Relaxed surfaces of SnNi6W (P21/m)

Miller indices refer to the conventional cell with roughly a = 4.5 Å, b = 5.1 Å, c = 8.4 Å, beta = 89.9°. A slab's termination, or an adsorbate's site, needn't be the most stable one. Unless it was free, the lattice is the bulk crystal's, which may come from another functional.

A (001) slab (24 Ni, 4 Sn and 4 W atoms), relaxed in r2SCAN:
32
Lattice="4.4536 0 0 0 5.1387 0 0 0 29.5006" pbc="T T F"
Sn 1.49 1.285 7.184
Ni 3.705 2.63 7.52
Ni 1.483 3.854 7.51
Ni 3.705 5.078 7.52
Ni 2.987 1.285 9.535
Ni 0.74 2.574 9.549
W 2.939 3.854 9.506
Ni 0.74 5.134 9.549
Ni 3.731 0.019 11.536
Ni 3.731 2.55 11.536
W 1.516 1.285 11.567
Ni 1.441 3.854 11.565
Ni 0.75 0.029 13.623
Ni 3.027 1.285 13.619
Ni 0.75 2.54 13.623
Sn 2.987 3.854 13.704
Sn 1.489 1.285 15.797
Ni 3.726 2.598 15.877
Ni 1.449 3.854 15.882
Ni 3.726 5.11 15.877
Ni 3.035 1.285 17.935
W 2.96 3.854 17.934
Ni 0.746 2.589 17.965
Ni 0.746 5.119 17.965
Ni 3.737 0.005 19.952
W 1.537 1.285 19.995
Ni 3.737 2.564 19.952
Ni 1.489 3.854 19.965
Ni 0.771 0.06 21.981
Ni 2.993 1.285 21.991
Ni 0.771 2.509 21.981
Sn 2.986 3.854 22.316

A (001) slab with H added as an adsorbate (1 H, 48 Ni, 8 Sn and 8 W atoms), relaxed in r2SCAN with the first 32 atoms held:
65
Lattice="4.4536 5.1387 0 -4.4536 5.1387 0 0 0 29.5006" pbc="T T F"
Sn -2.963 6.423 5.934
Sn 1.49 6.423 5.934
Ni -0.749 2.63 6.27
Ni -2.971 3.854 6.26
Ni 1.483 3.854 6.26
Ni -0.749 5.078 6.27
Ni 3.705 5.078 6.27
Ni -0.749 7.768 6.27
Ni 0.74 2.574 8.299
W -1.515 3.854 8.256
W 2.939 3.854 8.256
Ni -3.714 5.134 8.299
Ni 0.74 5.134 8.299
Ni -1.466 6.423 8.285
Ni 2.987 6.423 8.285
Ni 0.74 7.713 8.299
Ni -0.723 2.55 10.286
Ni -3.013 3.854 10.315
Ni 1.441 3.854 10.315
Ni -0.723 5.158 10.286
Ni 3.731 5.158 10.286
W -2.937 6.423 10.317
W 1.516 6.423 10.317
Ni -0.723 7.689 10.286
Ni 0.75 2.54 12.373
Ni -3.703 5.168 12.373
Ni 0.75 5.168 12.373
Ni -1.426 6.423 12.369
Ni 3.027 6.423 12.369
Ni 0.75 7.679 12.373
Sn -1.466 3.854 12.454
Sn 2.987 3.854 12.454
Sn -2.963 6.422 14.546
Sn 1.489 6.422 14.547
Ni -0.727 2.598 14.627
Ni -3.002 3.853 14.63
Ni 1.451 3.853 14.63
Ni -0.725 5.109 14.63
Ni 3.727 5.108 14.628
Ni -0.725 7.736 14.629
Ni 0.749 2.586 16.711
W -1.493 3.855 16.686
W 2.961 3.85 16.686
Ni -3.705 5.119 16.711
Ni 0.749 5.116 16.718
Ni -1.415 6.422 16.686
Ni 3.03 6.422 16.68
Ni 0.749 7.727 16.718
Ni -0.71 2.562 18.697
Ni 1.491 3.848 18.725
Ni -2.963 3.856 18.724
Ni -0.718 5.147 18.716
Ni 3.744 5.142 18.696
W -2.915 6.422 18.726
Ni -0.718 7.696 18.716
W 1.536 6.422 18.751
Ni 0.783 2.51 20.749
Ni -3.671 5.194 20.749
Ni 0.762 5.204 20.743
Ni 2.984 6.421 20.732
Ni 0.762 7.638 20.743
Ni -1.503 6.421 20.798
Sn -1.452 3.828 21.049
Sn 3.002 3.875 21.049
H -3.006 6.422 21.675

A (001) slab with H added as an adsorbate (1 H, 48 Ni, 8 Sn and 8 W atoms), relaxed in r2SCAN with the first 32 atoms held:
65
Lattice="4.4536 5.1387 0 -4.4536 5.1387 0 0 0 29.5006" pbc="T T F"
Sn -2.963 6.423 5.934
Sn 1.49 6.423 5.934
Ni -0.749 2.63 6.27
Ni -2.971 3.854 6.26
Ni 1.483 3.854 6.26
Ni -0.749 5.078 6.27
Ni 3.705 5.078 6.27
Ni -0.749 7.768 6.27
Ni 0.74 2.574 8.299
W -1.515 3.854 8.256
W 2.939 3.854 8.256
Ni -3.714 5.134 8.299
Ni 0.74 5.134 8.299
Ni -1.466 6.423 8.285
Ni 2.987 6.423 8.285
Ni 0.74 7.713 8.299
Ni -0.723 2.55 10.286
Ni -3.013 3.854 10.315
Ni 1.441 3.854 10.315
Ni -0.723 5.158 10.286
Ni 3.731 5.158 10.286
W -2.937 6.423 10.317
W 1.516 6.423 10.317
Ni -0.723 7.689 10.286
Ni 0.75 2.54 12.373
Ni -3.703 5.168 12.373
Ni 0.75 5.168 12.373
Ni -1.426 6.423 12.369
Ni 3.027 6.423 12.369
Ni 0.75 7.679 12.373
Sn -1.466 3.854 12.454
Sn 2.987 3.854 12.454
Sn -2.964 6.423 14.546
Sn 1.49 6.423 14.547
Ni -0.727 2.599 14.628
Ni -3.006 3.854 14.632
Ni 1.448 3.854 14.632
Ni -0.726 5.11 14.631
Ni 3.726 5.109 14.628
Ni -0.726 7.737 14.631
Ni 0.746 2.587 16.714
W -1.497 3.854 16.68
W 2.957 3.854 16.68
Ni -3.707 5.121 16.714
Ni 0.748 5.118 16.719
Ni -1.422 6.423 16.686
Ni 3.03 6.423 16.681
Ni 0.748 7.729 16.719
Ni -0.723 2.564 18.693
Ni 1.481 3.842 18.727
Ni -2.972 3.866 18.727
Ni -0.715 5.143 18.698
Ni 3.73 5.144 18.693
W -2.918 6.423 18.739
Ni -0.715 7.703 18.698
W 1.543 6.423 18.754
Ni 0.76 2.526 20.749
Ni -3.693 5.182 20.749
Ni 0.773 5.202 20.734
Ni -1.449 6.423 20.727
Ni 0.773 7.645 20.734
Ni 2.993 6.423 20.789
Sn 2.984 3.845 21.053
Sn -1.47 3.863 21.053
H 0.176 1.285 21.64

A (001) slab with Cl added as an adsorbate (1 Cl, 48 Ni, 8 Sn and 8 W atoms), relaxed in r2SCAN with the first 32 atoms held:
65
Lattice="4.4536 5.1387 0 -4.4536 5.1387 0 0 0 29.5006" pbc="T T F"
Sn -2.963 6.423 5.934
Sn 1.49 6.423 5.934
Ni -0.749 2.63 6.27
Ni -2.971 3.854 6.26
Ni 1.483 3.854 6.26
Ni -0.749 5.078 6.27
Ni 3.705 5.078 6.27
Ni -0.749 7.768 6.27
Ni 0.74 2.574 8.299
W -1.515 3.854 8.256
W 2.939 3.854 8.256
Ni -3.714 5.134 8.299
Ni 0.74 5.134 8.299
Ni -1.466 6.423 8.285
Ni 2.987 6.423 8.285
Ni 0.74 7.713 8.299
Ni -0.723 2.55 10.286
Ni -3.013 3.854 10.315
Ni 1.441 3.854 10.315
Ni -0.723 5.158 10.286
Ni 3.731 5.158 10.286
W -2.937 6.423 10.317
W 1.516 6.423 10.317
Ni -0.723 7.689 10.286
Ni 0.75 2.54 12.373
Ni -3.703 5.168 12.373
Ni 0.75 5.168 12.373
Ni -1.426 6.423 12.369
Ni 3.027 6.423 12.369
Ni 0.75 7.679 12.373
Sn -1.466 3.854 12.454
Sn 2.987 3.854 12.454
Sn -2.965 6.423 14.54
Sn 1.486 6.423 14.549
Ni -0.73 2.599 14.629
Ni -3.005 3.854 14.632
Ni 1.449 3.854 14.632
Ni -0.728 5.109 14.632
Ni 3.724 5.109 14.629
Ni -0.728 7.738 14.632
Ni 0.745 2.585 16.705
W -1.502 3.853 16.689
W 2.951 3.855 16.689
Ni -3.709 5.123 16.705
Ni 0.738 5.117 16.725
Ni -1.425 6.423 16.683
Ni 3.023 6.423 16.678
Ni 0.738 7.73 16.725
Ni -0.7 2.559 18.695
Ni 1.476 3.838 18.73
Ni -2.977 3.87 18.73
Ni 3.754 5.149 18.695
Ni -0.723 5.163 18.722
W -2.917 6.423 18.719
W 1.54 6.423 18.746
Ni -0.723 7.684 18.722
Ni 0.768 5.207 20.748
Ni 2.966 6.423 20.721
Ni 0.768 7.639 20.748
Ni 0.777 2.515 20.775
Ni -3.677 5.193 20.775
Ni -1.482 6.423 20.82
Sn -1.447 3.816 20.974
Sn 3.007 3.892 20.974
Cl -3.084 6.423 22.606
